Relaxed structures from a DFT study of the fcc Ir(111) / 3.5 F atoms per nm² / fcc Ir(111) junction

They can include metastable forms and reference structures, such as a clean host or a free molecule. Learned potentials proposed many of the starting structures, and made any amorphous part.

The stack (F2Ir88), relaxed in r2SCAN under constraints:
90
Lattice="8.1564 0 0 -4.0782 7.0637 0 0 0 34" pbc="T T F"
Ir 0 1.57 6.5
Ir 2.719 1.57 6.5
Ir 5.438 1.57 6.5
Ir -1.359 3.924 6.5
Ir 1.359 3.924 6.5
Ir 4.078 3.924 6.5
Ir -2.719 6.279 6.5
Ir 0 6.279 6.5
Ir 2.719 6.279 6.5
Ir 1.359 0.785 8.72
Ir 4.078 0.785 8.72
Ir 6.797 0.785 8.72
Ir 0 3.139 8.72
Ir 2.719 3.139 8.72
Ir 5.438 3.139 8.72
Ir -1.359 5.494 8.72
Ir 1.359 5.494 8.72
Ir 4.078 5.494 8.72
Ir -0.002 0.003 10.915
Ir 5.427 0.007 10.921
Ir 1.349 2.337 10.91
Ir 4.078 2.353 10.92
Ir 6.789 2.356 10.933
Ir -2.711 4.704 10.916
Ir 0.002 4.7 10.932
Ir 2.73 4.709 10.903
Ir -1.359 7.063 10.907
Ir 1.41 3.936 13.028
Ir 2.747 6.287 13.053
Ir 5.404 1.542 13.18
Ir 0.015 1.58 13.177
Ir 2.725 1.565 13.153
Ir -1.341 3.94 13.174
Ir 4.077 3.92 13.152
Ir -2.705 6.287 13.166
Ir -0.008 6.263 13.159
F 1.742 3.703 15.064
F 2.017 5.857 15.342
Ir 1.337 0.775 15.39
Ir 6.723 0.819 15.413
Ir 3.982 0.866 15.381
Ir 5.367 3.135 15.372
Ir 4.156 5.447 15.387
Ir -1.387 5.498 15.381
Ir -0.146 3.042 15.47
Ir 2.692 0 17.576
Ir 1.313 2.344 17.624
Ir 6.73 2.339 17.639
Ir 3.998 2.355 17.578
Ir -0.031 4.696 17.607
Ir 5.392 4.684 17.606
Ir 4.002 7.039 17.592
Ir 1.286 7.062 17.645
Ir 2.682 4.672 17.674
Ir -0.053 1.552 19.836
Ir 2.663 1.556 19.827
Ir 5.369 1.555 19.828
Ir -1.415 3.91 19.834
Ir 1.3 3.909 19.832
Ir 4.022 3.913 19.832
Ir -2.771 6.266 19.825
Ir -0.057 6.263 19.828
Ir 2.667 6.261 19.83
Ir 6.737 0.771 22.03
Ir 5.379 3.124 22.03
Ir 1.302 0.77 22.057
Ir 4.015 0.766 22.07
Ir -0.055 3.125 22.066
Ir 2.662 3.125 22.062
Ir -1.417 5.479 22.06
Ir 1.301 5.48 22.063
Ir 4.02 5.48 22.065
Ir 1.3 2.339 24.256
Ir 4.019 2.339 24.256
Ir 6.738 2.339 24.256
Ir -0.059 4.693 24.256
Ir 2.66 4.693 24.256
Ir 5.379 4.693 24.256
Ir -1.418 7.048 24.256
Ir 1.3 7.048 24.256
Ir 4.019 7.048 24.256
Ir -0.059 1.554 26.476
Ir 2.66 1.554 26.476
Ir 5.379 1.554 26.476
Ir -1.418 3.909 26.476
Ir 1.3 3.909 26.476
Ir 4.019 3.909 26.476
Ir -2.778 6.263 26.476
Ir -0.059 6.263 26.476
Ir 2.66 6.263 26.476

The stack (F2Ir88), relaxed in r2SCAN under constraints:
90
Lattice="8.1564 0 0 -4.0782 7.0637 0 0 0 34" pbc="T T F"
Ir 0 1.57 6.5
Ir 2.719 1.57 6.5
Ir 5.438 1.57 6.5
Ir -1.359 3.924 6.5
Ir 1.359 3.924 6.5
Ir 4.078 3.924 6.5
Ir -2.719 6.279 6.5
Ir 0 6.279 6.5
Ir 2.719 6.279 6.5
Ir 1.359 0.785 8.72
Ir 4.078 0.785 8.72
Ir 6.797 0.785 8.72
Ir 0 3.139 8.72
Ir 2.719 3.139 8.72
Ir 5.438 3.139 8.72
Ir -1.359 5.494 8.72
Ir 1.359 5.494 8.72
Ir 4.078 5.494 8.72
Ir 8.155 0 10.911
Ir 1.358 2.354 10.919
Ir 4.075 2.356 10.912
Ir 6.796 2.354 10.917
Ir -0.003 4.702 10.905
Ir 2.717 4.709 10.915
Ir 5.437 4.708 10.912
Ir -1.36 7.062 10.946
Ir 1.359 7.063 10.946
Ir 2.711 1.569 13.141
Ir 5.435 1.569 13.141
Ir -1.363 3.922 13.149
Ir 1.355 3.925 13.149
Ir 4.075 3.921 13.144
Ir -2.728 6.279 13.146
Ir 0.003 6.268 13.149
Ir 2.72 6.28 13.144
Ir -0.004 1.575 13.152
Ir 4.077 0.772 15.338
Ir -1.342 5.485 15.329
Ir 4.045 5.499 15.302
Ir 1.357 0.763 15.385
Ir 6.78 0.788 15.372
Ir 2.716 3.149 15.353
Ir -0.005 3.17 15.401
Ir 5.423 3.161 15.37
Ir 1.38 5.481 15.398
Ir 4.044 2.228 17.507
Ir 2.762 0.002 17.564
Ir 8.058 0.096 17.592
Ir -1.36 2.385 17.597
Ir 1.342 2.386 17.587
Ir 0.101 4.72 17.596
F -2.755 5.507 17.627
Ir 1.371 7.053 17.604
F 3.677 4.193 17.916
Ir -0.022 1.64 19.813
Ir 2.698 1.64 19.802
Ir 5.42 1.647 19.803
Ir -1.391 3.962 19.817
Ir 1.332 3.982 19.823
Ir -0.031 6.288 19.797
Ir 2.693 6.327 19.826
Ir 4.041 4.026 19.95
Ir -2.749 6.362 19.921
Ir 4.062 0.832 22.044
Ir 5.407 3.191 22.046
Ir 1.342 0.837 22.061
Ir 6.767 0.842 22.061
Ir -0.023 3.192 22.07
Ir 2.687 3.175 22.067
Ir -1.369 5.542 22.055
Ir 1.336 5.546 22.057
Ir 4.051 5.556 22.074
Ir -0.024 0.05 24.257
Ir 2.695 0.05 24.257
Ir 5.414 0.05 24.257
Ir -1.383 2.404 24.257
Ir 1.336 2.404 24.257
Ir 4.055 2.404 24.257
Ir -2.742 4.759 24.257
Ir -0.024 4.759 24.257
Ir 2.695 4.759 24.257
Ir -0.023 1.619 26.477
Ir 2.695 1.619 26.477
Ir 5.414 1.619 26.477
Ir -1.383 3.974 26.477
Ir 1.336 3.974 26.477
Ir 4.055 3.974 26.477
Ir -2.742 6.329 26.477
Ir -0.023 6.329 26.477
Ir 2.695 6.329 26.477

The stack (F2Ir89), relaxed in r2SCAN under constraints:
91
Lattice="8.1564 0 0 -4.0782 7.0637 0 0 0 34" pbc="T T F"
Ir 0 1.57 6.5
Ir 2.719 1.57 6.5
Ir 5.438 1.57 6.5
Ir -1.359 3.924 6.5
Ir 1.359 3.924 6.5
Ir 4.078 3.924 6.5
Ir -2.719 6.279 6.5
Ir 0 6.279 6.5
Ir 2.719 6.279 6.5
Ir 1.359 0.785 8.72
Ir 4.078 0.785 8.72
Ir 6.797 0.785 8.72
Ir 0 3.139 8.72
Ir 2.719 3.139 8.72
Ir 5.438 3.139 8.72
Ir -1.359 5.494 8.72
Ir 1.359 5.494 8.72
Ir 4.078 5.494 8.72
Ir 5.439 0.003 10.918
Ir 8.153 0.002 10.918
Ir 1.355 2.353 10.911
Ir 4.08 2.353 10.912
Ir 6.796 2.352 10.929
Ir 0 4.709 10.92
Ir 2.718 4.708 10.919
Ir 5.436 4.71 10.918
Ir -1.36 7.061 10.936
Ir 1.329 3.937 13.13
Ir 4.105 3.937 13.131
Ir -2.713 6.291 13.138
Ir -0.009 6.291 13.137
Ir -0.005 1.572 13.159
Ir 2.717 1.575 13.16
Ir 5.439 1.572 13.16
Ir -1.361 3.926 13.16
Ir 2.717 6.281 13.156
Ir 2.717 3.197 15.207
Ir 1.331 5.506 15.342
Ir 4.105 5.506 15.342
Ir 1.372 0.803 15.382
Ir 4.062 0.805 15.382
Ir 6.796 0.762 15.39
Ir 0.015 3.146 15.406
Ir 5.422 3.145 15.407
Ir -1.36 5.492 15.407
F 2.718 3.67 17.258
Ir 0.121 0.001 17.568
Ir 5.314 0 17.566
Ir 6.796 2.292 17.642
Ir -2.684 4.668 17.638
Ir -0.037 4.666 17.637
Ir -1.361 7.043 17.644
Ir 1.232 2.268 17.714
Ir 4.204 2.269 17.716
F 2.719 5.646 18.002
Ir -0.015 1.473 19.899
Ir 2.719 1.513 19.89
Ir 5.455 1.471 19.898
Ir 1.337 3.832 19.935
Ir 4.101 3.832 19.933
Ir -1.358 3.852 19.874
Ir -2.734 6.192 19.872
Ir 0.015 6.193 19.872
Ir 2.718 6.15 20.063
Ir 1.365 0.707 22.129
Ir 4.075 0.707 22.129
Ir 6.799 0.698 22.125
Ir 2.721 3.058 22.129
Ir 5.448 3.05 22.149
Ir -1.358 5.414 22.13
Ir -0.008 3.05 22.15
Ir 1.336 5.404 22.151
Ir 4.104 5.406 22.151
Ir 1.36 2.275 24.337
Ir 4.079 2.275 24.337
Ir 6.798 2.275 24.337
Ir 0.001 4.629 24.337
Ir 2.72 4.629 24.337
Ir 5.439 4.629 24.337
Ir -1.359 6.984 24.337
Ir 1.36 6.984 24.337
Ir 4.079 6.984 24.337
Ir 0.001 1.49 26.557
Ir 2.72 1.49 26.557
Ir 5.439 1.49 26.557
Ir -1.359 3.845 26.557
Ir 1.36 3.845 26.557
Ir 4.079 3.845 26.557
Ir -2.718 6.199 26.557
Ir 0.001 6.199 26.557
Ir 2.72 6.199 26.557

The stack (F2Ir88), relaxed in r2SCAN under constraints:
90
Lattice="8.1564 0 0 -4.0782 7.0637 0 0 0 34" pbc="T T F"
Ir 0 1.57 6.5
Ir 2.719 1.57 6.5
Ir 5.438 1.57 6.5
Ir -1.359 3.924 6.5
Ir 1.359 3.924 6.5
Ir 4.078 3.924 6.5
Ir -2.719 6.279 6.5
Ir 0 6.279 6.5
Ir 2.719 6.279 6.5
Ir 1.359 0.785 8.72
Ir 4.078 0.785 8.72
Ir 6.797 0.785 8.72
Ir 0 3.139 8.72
Ir 2.719 3.139 8.72
Ir 5.438 3.139 8.72
Ir -1.359 5.494 8.72
Ir 1.359 5.494 8.72
Ir 4.078 5.494 8.72
Ir 2.717 -0.001 10.926
Ir 5.436 0.001 10.918
Ir 8.153 0.002 10.928
Ir -1.361 2.356 10.914
Ir 1.358 2.354 10.918
Ir 4.078 2.352 10.923
Ir -0.003 4.706 10.916
Ir 2.716 4.712 10.924
Ir 5.437 4.706 10.938
Ir 0.001 1.558 13.149
Ir 2.717 1.569 13.134
Ir 5.436 1.571 13.14
Ir -1.368 3.925 13.136
Ir 4.073 3.926 13.147
Ir -2.728 6.274 13.142
Ir -0.004 6.273 13.136
Ir 2.723 6.28 13.137
Ir 1.367 3.923 13.154
Ir 4.088 0.778 15.329
Ir -0.01 3.12 15.301
Ir 1.365 5.499 15.321
Ir 1.341 0.789 15.357
Ir 6.823 0.811 15.399
Ir 2.685 3.142 15.374
Ir 5.429 3.131 15.377
Ir -1.343 5.48 15.383
Ir 4.045 5.503 15.408
Ir 2.809 1.481 17.508
Ir 5.456 1.58 17.607
Ir -1.493 3.889 17.604
Ir 4.045 3.945 17.604
F 0.646 4.295 17.625
Ir -2.763 6.29 17.591
Ir 0.016 6.322 17.569
Ir 2.752 6.375 17.601
F 0.92 2.145 17.916
Ir 2.643 0.024 19.795
Ir 8.089 0.01 19.823
Ir 4.001 2.383 19.798
Ir 6.738 2.365 19.827
Ir 2.666 4.707 19.814
Ir 5.358 4.733 19.812
Ir 1.331 7.054 19.796
Ir 1.25 2.381 19.949
Ir -0.092 4.734 19.917
Ir 4.026 0.8 22.044
Ir 2.656 3.144 22.046
Ir 1.309 0.785 22.066
Ir 6.736 0.796 22.058
Ir 5.37 3.148 22.062
Ir -0.07 3.152 22.072
Ir -1.417 5.511 22.059
Ir 1.311 5.515 22.056
Ir 4.018 5.507 22.069
Ir -0.057 1.584 24.257
Ir 2.662 1.584 24.257
Ir 5.38 1.584 24.257
Ir -1.417 3.938 24.257
Ir 1.302 3.938 24.257
Ir 4.021 3.938 24.257
Ir -2.776 6.293 24.257
Ir -0.057 6.293 24.257
Ir 2.662 6.293 24.257
Ir 2.662 0.014 26.477
Ir 5.38 0.014 26.477
Ir 8.099 0.014 26.477
Ir 1.302 2.369 26.477
Ir 4.021 2.369 26.477
Ir 6.74 2.369 26.477
Ir -0.057 4.723 26.477
Ir 2.662 4.723 26.477
Ir 5.38 4.723 26.477

The stack (F2Ir88), relaxed in r2SCAN under constraints:
90
Lattice="8.1564 0 0 -4.0782 7.0637 0 0 0 34" pbc="T T F"
Ir 0 1.57 6.5
Ir 2.719 1.57 6.5
Ir 5.438 1.57 6.5
Ir -1.359 3.924 6.5
Ir 1.359 3.924 6.5
Ir 4.078 3.924 6.5
Ir -2.719 6.279 6.5
Ir 0 6.279 6.5
Ir 2.719 6.279 6.5
Ir 1.359 0.785 8.72
Ir 4.078 0.785 8.72
Ir 6.797 0.785 8.72
Ir 0 3.139 8.72
Ir 2.719 3.139 8.72
Ir 5.438 3.139 8.72
Ir -1.359 5.494 8.72
Ir 1.359 5.494 8.72
Ir 4.078 5.494 8.72
Ir 5.428 0.002 10.934
Ir 4.079 2.348 10.942
Ir -1.355 2.354 10.907
Ir 1.356 2.353 10.919
Ir -0.002 4.705 10.92
Ir 2.713 4.71 10.914
Ir 5.434 4.706 10.912
Ir -1.365 7.059 10.916
Ir 4.072 7.062 10.918
Ir 2.719 1.57 13.143
Ir 5.447 1.56 13.146
Ir -1.365 3.92 13.147
Ir 4.067 3.906 13.133
Ir -2.714 6.285 13.137
Ir 0.005 6.272 13.139
Ir -0.006 1.569 13.157
Ir 1.351 3.92 13.163
Ir 2.724 6.267 13.165
Ir 4.121 5.493 15.249
Ir 1.357 0.79 15.35
Ir 4.096 0.791 15.369
Ir 6.813 0.758 15.412
Ir -0.037 3.12 15.405
Ir 2.718 3.139 15.391
Ir 5.451 3.104 15.35
Ir -1.366 5.492 15.36
Ir 1.365 5.502 15.397
F 4.496 4.939 17.204
Ir 2.796 0.051 17.516
Ir 5.424 0 17.606
Ir 4.041 2.343 17.616
Ir 1.28 2.362 17.593
Ir 6.737 2.353 17.604
Ir -0.103 4.701 17.606
Ir 2.524 4.652 17.692
F -3.257 6.84 18.001
Ir 2.606 1.563 19.816
Ir 5.36 1.583 19.805
Ir -1.488 3.944 19.802
Ir 1.228 3.91 19.839
Ir -0.119 6.265 19.813
Ir 2.612 6.276 19.847
Ir -0.127 1.597 19.861
Ir 3.968 3.914 19.859
Ir -2.874 6.27 19.959
Ir 1.257 0.8 22.084
Ir 3.974 0.784 22.056
Ir 6.686 0.784 22.066
Ir -0.118 3.143 22.071
Ir 2.603 3.134 22.078
Ir 5.33 3.134 22.06
Ir -1.48 5.505 22.051
Ir 1.238 5.494 22.082
Ir 3.961 5.484 22.076
Ir 1.246 2.354 24.267
Ir 3.965 2.354 24.267
Ir 6.684 2.354 24.267
Ir -0.113 4.708 24.267
Ir 2.606 4.708 24.267
Ir 5.325 4.708 24.267
Ir -1.472 7.063 24.267
Ir 1.246 7.063 24.267
Ir 3.965 7.063 24.267
Ir -0.113 1.569 26.487
Ir 2.606 1.569 26.487
Ir 5.325 1.569 26.487
Ir -1.472 3.924 26.487
Ir 1.246 3.924 26.487
Ir 3.965 3.924 26.487
Ir -2.832 6.278 26.487
Ir -0.113 6.278 26.487
Ir 2.606 6.278 26.487

The stack (F2Ir88), relaxed in r2SCAN under constraints:
90
Lattice="8.1564 0 0 -4.0782 7.0637 0 0 0 34" pbc="T T F"
Ir 0 1.57 6.5
Ir 2.719 1.57 6.5
Ir 5.438 1.57 6.5
Ir -1.359 3.924 6.5
Ir 1.359 3.924 6.5
Ir 4.078 3.924 6.5
Ir -2.719 6.279 6.5
Ir 0 6.279 6.5
Ir 2.719 6.279 6.5
Ir 1.359 0.785 8.72
Ir 4.078 0.785 8.72
Ir 6.797 0.785 8.72
Ir 0 3.139 8.72
Ir 2.719 3.139 8.72
Ir 5.438 3.139 8.72
Ir -1.359 5.494 8.72
Ir 1.359 5.494 8.72
Ir 4.078 5.494 8.72
Ir 5.435 0.005 10.927
Ir 8.153 0 10.924
Ir 1.361 2.352 10.916
Ir 4.075 2.355 10.921
Ir 6.793 2.352 10.921
Ir -2.713 4.711 10.916
Ir -0.002 4.706 10.925
Ir 2.72 4.709 10.919
Ir -1.362 7.06 10.928
Ir 0.002 1.565 13.147
Ir 2.72 1.557 13.143
Ir 5.431 1.571 13.149
Ir -1.371 3.926 13.135
Ir 1.333 3.937 13.13
Ir -2.717 6.274 13.134
Ir -0.008 6.279 13.147
Ir 2.713 6.282 13.134
Ir 4.085 3.927 13.16
Ir 2.695 3.187 15.237
Ir -0.014 3.127 15.346
Ir 4.1 5.485 15.348
Ir 1.367 0.777 15.395
Ir 4.078 0.79 15.406
Ir 6.796 0.799 15.359
Ir 5.402 3.131 15.408
Ir -1.35 5.448 15.412
Ir 1.354 5.474 15.361
F 2.094 3.181 17.194
Ir 2.733 6.362 17.508
Ir 0.024 1.527 17.617
Ir 5.45 1.548 17.61
Ir -1.324 3.85 17.61
Ir -2.667 6.179 17.606
Ir 0.057 6.155 17.615
Ir 2.774 1.335 17.712
F 3.479 4.522 18.011
Ir -1.299 2.271 19.804
Ir 0.092 4.587 19.801
Ir -1.298 6.917 19.847
Ir 1.419 6.931 19.806
Ir 4.136 6.945 19.813
Ir 1.413 2.234 19.859
Ir 4.141 2.239 19.851
Ir -2.623 4.59 19.865
Ir 2.799 4.551 19.966
Ir 1.419 0.661 22.08
Ir 4.147 0.658 22.084
Ir 6.856 0.675 22.058
Ir 0.056 3.023 22.063
Ir 2.776 3.012 22.079
Ir 5.499 3.022 22.07
Ir -1.289 5.372 22.074
Ir 1.438 5.373 22.056
Ir 4.15 5.391 22.087
Ir 0.063 1.451 24.27
Ir 2.782 1.451 24.27
Ir 5.5 1.451 24.27
Ir -1.297 3.806 24.27
Ir 1.422 3.806 24.27
Ir 4.141 3.806 24.27
Ir -2.656 6.16 24.27
Ir 0.063 6.16 24.27
Ir 2.782 6.16 24.27
Ir 1.422 2.236 26.49
Ir 4.141 2.236 26.49
Ir 6.86 2.236 26.49
Ir 0.063 4.591 26.49
Ir 2.782 4.591 26.49
Ir 5.5 4.591 26.49
Ir -1.297 6.945 26.49
Ir 1.422 6.945 26.49
Ir 4.141 6.945 26.49

The stack (F2Ir88), relaxed in r2SCAN under constraints:
90
Lattice="8.1564 0 0 -4.0782 7.0637 0 0 0 34" pbc="T T F"
Ir 0 1.57 6.5
Ir 2.719 1.57 6.5
Ir 5.438 1.57 6.5
Ir -1.359 3.924 6.5
Ir 1.359 3.924 6.5
Ir 4.078 3.924 6.5
Ir -2.719 6.279 6.5
Ir 0 6.279 6.5
Ir 2.719 6.279 6.5
Ir 1.359 0.785 8.72
Ir 4.078 0.785 8.72
Ir 6.797 0.785 8.72
Ir 0 3.139 8.72
Ir 2.719 3.139 8.72
Ir 5.438 3.139 8.72
Ir -1.359 5.494 8.72
Ir 1.359 5.494 8.72
Ir 4.078 5.494 8.72
Ir 0.006 0 10.941
Ir 5.441 0.001 10.916
Ir 1.357 2.354 10.943
Ir 4.08 2.357 10.916
Ir 6.792 2.354 10.911
Ir 0.002 4.709 10.915
Ir 2.723 4.711 10.914
Ir 5.438 4.706 10.917
Ir -1.355 7.059 10.914
Ir -0.011 1.568 13.139
Ir 2.713 1.57 13.14
Ir -1.361 3.92 13.15
Ir 1.366 3.915 13.139
Ir -2.723 6.274 13.141
Ir -0.01 6.278 13.134
Ir 5.441 1.572 13.153
Ir 4.082 3.924 13.167
Ir 2.712 6.272 13.173
Ir 4.045 0.785 15.287
Ir 1.312 5.507 15.281
Ir 1.337 0.796 15.366
Ir 6.794 0.776 15.403
Ir -0.007 3.14 15.379
Ir 2.691 3.147 15.373
Ir 5.473 3.115 15.388
Ir -1.354 5.492 15.368
Ir 4.068 5.516 15.377
F 0.909 5.212 17.355
Ir 1.396 2.335 17.601
Ir -1.284 2.428 17.593
Ir 4.129 2.384 17.603
Ir 2.89 4.626 17.628
Ir -2.658 4.694 17.599
Ir -1.415 7.027 17.583
Ir -4.027 7.052 17.6
F 4.863 0.345 17.656
Ir 1.399 0.788 19.827
Ir 6.854 0.774 19.801
Ir 2.738 3.126 19.836
Ir 5.53 3.115 19.804
Ir 0.058 3.168 19.785
Ir -1.267 5.488 19.795
Ir 4.133 5.516 19.829
Ir 4.116 0.77 19.913
Ir 1.429 5.49 19.904
Ir 5.506 1.569 22.048
Ir -1.303 3.916 22.042
Ir 4.141 3.92 22.04
Ir 2.786 6.274 22.048
Ir 0.057 1.568 22.058
Ir 2.782 1.556 22.051
Ir 1.422 3.91 22.063
Ir -2.658 6.271 22.052
Ir 0.058 6.262 22.052
Ir -1.298 2.349 24.249
Ir 1.421 2.349 24.249
Ir 4.14 2.349 24.249
Ir -2.657 4.704 24.249
Ir 0.061 4.704 24.249
Ir 2.78 4.704 24.249
Ir -4.017 7.058 24.249
Ir -1.298 7.058 24.249
Ir 1.421 7.058 24.249
Ir 1.421 0.78 26.469
Ir 4.14 0.78 26.469
Ir 6.858 0.78 26.469
Ir 0.061 3.134 26.469
Ir 2.78 3.134 26.469
Ir 5.499 3.134 26.469
Ir -1.298 5.489 26.469
Ir 1.421 5.489 26.469
Ir 4.14 5.489 26.469

The stack (F2Ir87), relaxed in r2SCAN under constraints:
89
Lattice="8.1564 0 0 -4.0782 7.0637 0 0 0 34" pbc="T T F"
Ir 0 1.57 6.5
Ir 2.719 1.57 6.5
Ir 5.438 1.57 6.5
Ir -1.359 3.924 6.5
Ir 1.359 3.924 6.5
Ir 4.078 3.924 6.5
Ir -2.719 6.279 6.5
Ir 0 6.279 6.5
Ir 2.719 6.279 6.5
Ir 1.359 0.785 8.72
Ir 4.078 0.785 8.72
Ir 6.797 0.785 8.72
Ir 0 3.139 8.72
Ir 2.719 3.139 8.72
Ir 5.438 3.139 8.72
Ir -1.359 5.494 8.72
Ir 1.359 5.494 8.72
Ir 4.078 5.494 8.72
Ir 5.439 0 10.913
Ir 8.152 0.001 10.909
Ir 1.354 2.35 10.934
Ir 4.079 2.352 10.932
Ir 6.797 2.352 10.912
Ir -0.004 4.71 10.923
Ir 2.719 4.713 10.934
Ir 5.435 4.712 10.924
Ir -1.364 7.059 10.924
Ir 2.713 1.571 13.147
Ir 5.427 1.572 13.149
Ir -1.366 3.923 13.13
Ir 1.368 3.916 13.127
Ir 4.072 3.924 13.146
Ir -2.727 6.28 13.146
Ir -0.004 6.281 13.131
Ir 0.008 1.57 13.152
Ir 2.72 6.269 13.152
Ir 6.79 0.787 15.304
Ir 0.014 3.125 15.339
Ir -1.374 5.499 15.32
Ir 1.377 5.485 15.34
Ir 1.305 0.784 15.414
Ir 4.109 0.786 15.352
Ir 2.728 3.129 15.41
Ir 5.447 3.11 15.351
Ir 4.048 5.532 15.414
Ir -1.341 3.989 17.474
Ir -0.05 6.227 17.475
Ir 2.739 1.562 17.567
Ir 1.398 3.895 17.56
Ir 4.092 3.901 17.567
Ir -2.702 6.265 17.573
F 5.867 0.008 17.801
F 7.002 1.974 17.801
Ir 4.156 2.306 19.75
Ir -2.675 4.642 19.736
Ir 0.093 4.655 19.734
Ir -1.282 7.055 19.736
Ir 1.441 2.313 19.753
Ir 2.793 4.655 19.753
Ir -3.968 6.998 19.808
Ir -1.257 2.254 19.87
Ir 1.497 7.022 19.871
Ir 1.448 0.737 22.007
Ir 4.159 0.729 21.989
Ir 6.889 0.73 22.017
Ir 0.081 3.104 21.999
Ir 2.803 3.088 22.012
Ir 5.524 3.092 21.989
Ir -1.286 5.449 21.984
Ir 1.427 5.438 21.999
Ir 4.162 5.438 22.006
Ir 0.08 1.522 24.198
Ir 2.798 1.522 24.198
Ir 5.517 1.522 24.198
Ir -1.28 3.877 24.198
Ir 1.439 3.877 24.198
Ir 4.158 3.877 24.198
Ir -2.639 6.231 24.198
Ir 0.08 6.231 24.198
Ir 2.798 6.231 24.198
Ir -1.28 2.307 26.417
Ir 1.439 2.307 26.417
Ir 4.158 2.307 26.417
Ir -2.639 4.662 26.417
Ir 0.08 4.662 26.417
Ir 2.798 4.662 26.417
Ir -3.999 7.016 26.417
Ir -1.28 7.016 26.417
Ir 1.439 7.016 26.417

The stack (F2Ir87), relaxed in r2SCAN under constraints:
89
Lattice="8.1564 0 0 -4.0782 7.0637 0 0 0 34" pbc="T T F"
Ir 0 1.57 6.5
Ir 2.719 1.57 6.5
Ir 5.438 1.57 6.5
Ir -1.359 3.924 6.5
Ir 1.359 3.924 6.5
Ir 4.078 3.924 6.5
Ir -2.719 6.279 6.5
Ir 0 6.279 6.5
Ir 2.719 6.279 6.5
Ir 1.359 0.785 8.72
Ir 4.078 0.785 8.72
Ir 6.797 0.785 8.72
Ir 0 3.139 8.72
Ir 2.719 3.139 8.72
Ir 5.438 3.139 8.72
Ir -1.359 5.494 8.72
Ir 1.359 5.494 8.72
Ir 4.078 5.494 8.72
Ir 8.152 0 10.91
Ir -1.359 2.357 10.907
Ir 1.355 2.355 10.914
Ir 4.079 2.355 10.943
Ir -0.004 4.705 10.906
Ir 2.716 4.709 10.911
Ir 5.434 4.708 10.908
Ir -1.363 7.06 10.943
Ir 1.36 7.062 10.946
Ir -0.012 1.572 13.147
Ir 2.709 1.572 13.134
Ir 5.444 1.566 13.149
Ir -1.364 3.924 13.143
Ir 1.348 3.929 13.148
Ir 4.07 3.929 13.14
Ir -2.73 6.278 13.142
Ir 0.003 6.271 13.148
Ir 2.719 6.276 13.152
Ir 1.349 0.792 15.341
Ir 4.091 0.773 15.339
Ir 2.702 3.139 15.34
Ir 4.081 5.488 15.3
Ir 6.815 0.75 15.415
Ir -0.018 3.147 15.405
Ir 5.431 3.154 15.358
Ir -1.381 5.487 15.357
Ir 1.397 5.49 15.415
Ir 2.762 0.048 17.484
Ir 4.052 2.284 17.484
Ir 5.405 0.013 17.581
Ir 1.318 2.375 17.564
Ir 6.779 2.375 17.574
Ir -0.028 4.709 17.573
F 3.872 4.297 17.809
F -3.152 6.267 17.809
Ir 2.619 1.62 19.748
Ir 5.391 1.631 19.75
Ir -0.082 6.279 19.75
Ir -0.081 1.617 19.762
Ir -1.446 3.968 19.761
Ir 1.274 3.962 19.761
Ir 2.603 6.338 19.816
Ir 3.97 4.021 19.88
Ir -2.863 6.315 19.88
Ir 1.285 0.836 22.008
Ir 3.999 0.825 21.992
Ir 6.709 0.836 22.015
Ir -0.09 3.185 22.022
Ir 2.631 3.17 22.008
Ir 5.346 3.181 21.997
Ir -1.446 5.544 21.997
Ir 1.265 5.535 22.017
Ir 3.981 5.544 22.027
Ir 2.633 0.041 24.206
Ir 5.352 0.041 24.206
Ir 8.07 0.041 24.206
Ir 1.273 2.396 24.206
Ir 3.992 2.396 24.206
Ir 6.711 2.396 24.206
Ir -0.086 4.751 24.206
Ir 2.633 4.751 24.206
Ir 5.352 4.751 24.206
Ir -0.086 1.611 26.426
Ir 2.633 1.611 26.426
Ir 5.352 1.611 26.426
Ir -1.445 3.966 26.426
Ir 1.273 3.966 26.426
Ir 3.992 3.966 26.426
Ir -2.805 6.32 26.426
Ir -0.086 6.32 26.426
Ir 2.633 6.32 26.426
